Relaxed structures from a DFT study of the hcp Ru(0001) / 3.5 Si atoms per nm² / hcp Ru(0001) junction

They can include metastable forms and reference structures, such as a clean host or a free molecule. Learned potentials proposed many of the starting structures, and made any amorphous part.

One of the parted halves (Ru35Si), relaxed in r2SCAN with the first 18 atoms held:
36
Lattice="8.1127 0 0 -4.0563 7.0258 0 0 0 33" pbc="T T F"
Ru -0.001 1.56 23.529
Ru 2.704 1.56 23.529
Ru 5.408 1.56 23.529
Ru -1.353 3.902 23.529
Ru 1.352 3.902 23.529
Ru 4.056 3.902 23.529
Ru -2.705 6.244 23.529
Ru -0.001 6.244 23.529
Ru 2.704 6.244 23.529
Ru 1.352 2.341 25.66
Ru 4.056 2.341 25.66
Ru 6.76 2.341 25.66
Ru -0.001 4.682 25.66
Ru 2.704 4.682 25.66
Ru 5.408 4.682 25.66
Ru -1.353 7.024 25.66
Ru 1.352 7.024 25.66
Ru 4.056 7.024 25.66
Ru 2.682 1.527 19.332
Ru 5.429 1.527 19.331
Ru -0.001 1.56 19.325
Ru -1.316 3.902 19.332
Ru 1.315 3.902 19.332
Ru -0.001 6.243 19.343
Ru -2.686 6.281 19.332
Ru 2.685 6.28 19.332
Si 4.057 3.904 19.361
Ru 0 0 21.399
Ru 2.699 0.003 21.386
Ru 5.412 0.003 21.386
Ru 1.353 2.344 21.398
Ru 4.056 2.347 21.429
Ru 6.758 2.344 21.397
Ru 0 4.679 21.385
Ru 2.707 4.683 21.431
Ru 5.405 4.683 21.431

One of the parted halves (Ru44Si), relaxed in r2SCAN with the first 18 atoms held:
45
Lattice="8.1127 0 0 -4.0563 7.0258 0 0 0 33" pbc="T T F"
Ru 0 1.561 6.5
Ru 2.704 1.561 6.5
Ru 5.408 1.561 6.5
Ru -1.352 3.903 6.5
Ru 1.352 3.903 6.5
Ru 4.056 3.903 6.5
Ru -2.704 6.245 6.5
Ru 0 6.245 6.5
Ru 2.704 6.245 6.5
Ru 0 0 8.631
Ru 2.704 0 8.631
Ru 5.408 0 8.631
Ru -1.352 2.342 8.631
Ru 1.352 2.342 8.631
Ru 4.056 2.342 8.631
Ru -2.704 4.684 8.631
Ru 0 4.684 8.631
Ru 2.704 4.684 8.631
Ru -2.702 6.252 10.75
Ru 2.702 6.252 10.75
Ru 0 1.562 10.765
Ru 2.7 1.556 10.752
Ru 5.413 1.556 10.752
Ru -1.346 3.901 10.751
Ru 1.346 3.901 10.751
Ru 4.056 3.903 10.773
Ru 0 6.244 10.777
Ru 0 0.001 12.908
Ru 2.697 0.004 12.928
Ru 5.416 0.003 12.928
Ru -1.351 2.341 12.91
Ru 1.352 2.34 12.91
Ru 4.056 2.336 12.87
Ru -2.698 4.686 12.867
Ru 0 4.676 12.929
Ru 2.698 4.686 12.868
Si 4.056 3.905 14.904
Ru 2.689 1.526 14.975
Ru 5.425 1.524 14.975
Ru 0 1.557 14.986
Ru -1.304 3.902 14.976
Ru 1.305 3.903 14.975
Ru 0 6.248 14.97
Ru -2.685 6.277 14.973
Ru 2.684 6.277 14.974

One of the parted halves (Ru44Si), relaxed in r2SCAN with the first 18 atoms held:
45
Lattice="8.1127 0 0 -4.0563 7.0258 0 0 0 33" pbc="T T F"
Ru -0.001 1.56 23.529
Ru 2.704 1.56 23.529
Ru 5.408 1.56 23.529
Ru -1.353 3.902 23.529
Ru 1.352 3.902 23.529
Ru 4.056 3.902 23.529
Ru -2.705 6.244 23.529
Ru -0.001 6.244 23.529
Ru 2.704 6.244 23.529
Ru 1.352 2.341 25.66
Ru 4.056 2.341 25.66
Ru 6.76 2.341 25.66
Ru -0.001 4.682 25.66
Ru 2.704 4.682 25.66
Ru 5.408 4.682 25.66
Ru -1.353 7.024 25.66
Ru 1.352 7.024 25.66
Ru 4.056 7.024 25.66
Ru 4.105 2.339 17.185
Ru 6.713 2.339 17.186
Ru -2.703 4.685 17.175
Ru -0.015 4.717 17.186
Ru 2.721 4.717 17.185
Ru -1.332 6.99 17.186
Ru 1.353 7.02 17.19
Ru 4.038 6.99 17.186
Si 1.353 2.335 17.258
Ru 5.408 1.566 19.231
Ru -0.007 6.239 19.232
Ru 2.712 6.239 19.232
Ru -0.006 1.556 19.293
Ru 2.71 1.557 19.293
Ru -1.352 3.902 19.251
Ru 1.353 3.906 19.29
Ru 4.057 3.902 19.251
Ru -2.704 6.242 19.252
Ru 1.352 2.34 21.387
Ru 4.062 2.342 21.41
Ru 6.754 2.342 21.41
Ru -0.005 4.687 21.408
Ru 2.708 4.687 21.408
Ru 5.408 4.681 21.395
Ru -1.35 7.017 21.41
Ru 1.352 7.024 21.383
Ru 4.054 7.017 21.41

One of the parted halves (Ru53Si), relaxed in r2SCAN with the first 18 atoms held:
54
Lattice="8.1127 0 0 -4.0563 7.0258 0 0 0 33" pbc="T T F"
Ru 0 1.561 6.5
Ru 2.704 1.561 6.5
Ru 5.408 1.561 6.5
Ru -1.352 3.903 6.5
Ru 1.352 3.903 6.5
Ru 4.056 3.903 6.5
Ru -2.704 6.245 6.5
Ru 0 6.245 6.5
Ru 2.704 6.245 6.5
Ru 0 0 8.631
Ru 2.704 0 8.631
Ru 5.408 0 8.631
Ru -1.352 2.342 8.631
Ru 1.352 2.342 8.631
Ru 4.056 2.342 8.631
Ru -2.704 4.684 8.631
Ru 0 4.684 8.631
Ru 2.704 4.684 8.631
Ru 0 1.561 10.749
Ru 2.704 1.561 10.749
Ru -1.353 3.903 10.744
Ru 1.352 3.903 10.748
Ru 4.057 3.903 10.744
Ru -2.704 6.243 10.743
Ru 5.408 1.561 10.755
Ru 0 6.245 10.755
Ru 2.704 6.245 10.755
Ru 2.708 0.004 12.892
Ru 8.108 0.004 12.892
Ru 1.352 2.341 12.919
Ru 4.054 2.336 12.891
Ru 6.763 2.336 12.891
Ru -2.704 4.683 12.913
Ru 0.006 4.684 12.892
Ru 2.698 4.684 12.891
Ru 1.352 7.025 12.909
Ru 5.408 1.558 15.044
Ru -1.35 3.903 14.999
Ru 4.054 3.903 14.999
Ru -2.704 6.246 14.998
Ru 0.001 6.246 15.044
Ru 2.703 6.246 15.044
Ru -0.006 1.557 15.052
Ru 2.71 1.557 15.052
Ru 1.352 3.908 15.051
Si -2.704 4.684 17.042
Ru -0.017 0.038 17.097
Ru 2.721 0.038 17.098
Ru 5.408 0.003 17.107
Ru -1.33 2.31 17.097
Ru 1.352 2.338 17.088
Ru 4.034 2.31 17.097
Ru 0.047 4.681 17.097
Ru 2.656 4.681 17.097

One of the parted halves (Ru35Si), relaxed in r2SCAN with the first 18 atoms held:
36
Lattice="8.1127 0 0 -4.0563 7.0258 0 0 0 33" pbc="T T F"
Ru -0.001 1.56 23.529
Ru 2.704 1.56 23.529
Ru 5.408 1.56 23.529
Ru -1.353 3.902 23.529
Ru 1.352 3.902 23.529
Ru 4.056 3.902 23.529
Ru -2.705 6.244 23.529
Ru -0.001 6.244 23.529
Ru 2.704 6.244 23.529
Ru 1.352 2.341 25.66
Ru 4.056 2.341 25.66
Ru 6.76 2.341 25.66
Ru -0.001 4.682 25.66
Ru 2.704 4.682 25.66
Ru 5.408 4.682 25.66
Ru -1.353 7.024 25.66
Ru 1.352 7.024 25.66
Ru 4.056 7.024 25.66
Ru 2.739 1.56 19.332
Ru 5.371 1.559 19.331
Ru -1.372 3.938 19.332
Ru 1.37 3.937 19.332
Ru 4.056 3.901 19.343
Ru -2.684 6.211 19.331
Ru -0.001 6.243 19.324
Ru 2.682 6.21 19.331
Si -0.001 1.56 19.361
Ru -0.001 0.005 21.428
Ru 2.701 0.002 21.397
Ru 5.41 0.002 21.397
Ru -1.35 2.341 21.431
Ru 1.348 2.341 21.431
Ru 4.056 2.336 21.384
Ru -2.7 4.687 21.385
Ru 0 4.683 21.399
Ru 2.699 4.686 21.385

One of the parted halves (Ru43Si2), relaxed in r2SCAN with the first 18 atoms held:
45
Lattice="8.1127 0 0 -4.0563 7.0258 0 0 0 33" pbc="T T F"
Ru -0.001 1.56 23.529
Ru 2.704 1.56 23.529
Ru 5.408 1.56 23.529
Ru -1.353 3.902 23.529
Ru 1.352 3.902 23.529
Ru 4.056 3.902 23.529
Ru -2.705 6.244 23.529
Ru -0.001 6.244 23.529
Ru 2.704 6.244 23.529
Ru 1.352 2.341 25.66
Ru 4.056 2.341 25.66
Ru 6.76 2.341 25.66
Ru -0.001 4.682 25.66
Ru 2.704 4.682 25.66
Ru 5.408 4.682 25.66
Ru -1.353 7.024 25.66
Ru 1.352 7.024 25.66
Ru 4.056 7.024 25.66
Ru 2.731 0.015 17.183
Ru 8.085 0.011 17.182
Si 1.349 2.342 17.231
Ru 4.05 2.316 17.183
Ru 6.765 2.314 17.182
Si -2.701 4.685 17.235
Ru 0.016 4.697 17.181
Ru 2.691 4.695 17.181
Ru 1.352 7.021 17.171
Ru 5.408 1.564 19.236
Ru -0.002 6.243 19.239
Ru 2.706 6.243 19.239
Ru -0.007 1.554 19.274
Ru 2.709 1.555 19.274
Ru -1.35 3.899 19.295
Ru 1.351 3.912 19.271
Ru 4.054 3.9 19.296
Ru -2.704 6.245 19.292
Ru 1.351 2.34 21.371
Ru 4.06 2.337 21.42
Ru 6.755 2.337 21.42
Ru 0.001 4.686 21.42
Ru 2.703 4.686 21.42
Ru 5.408 4.682 21.385
Ru -1.349 7.022 21.42
Ru 1.352 7.024 21.381
Ru 4.052 7.022 21.42
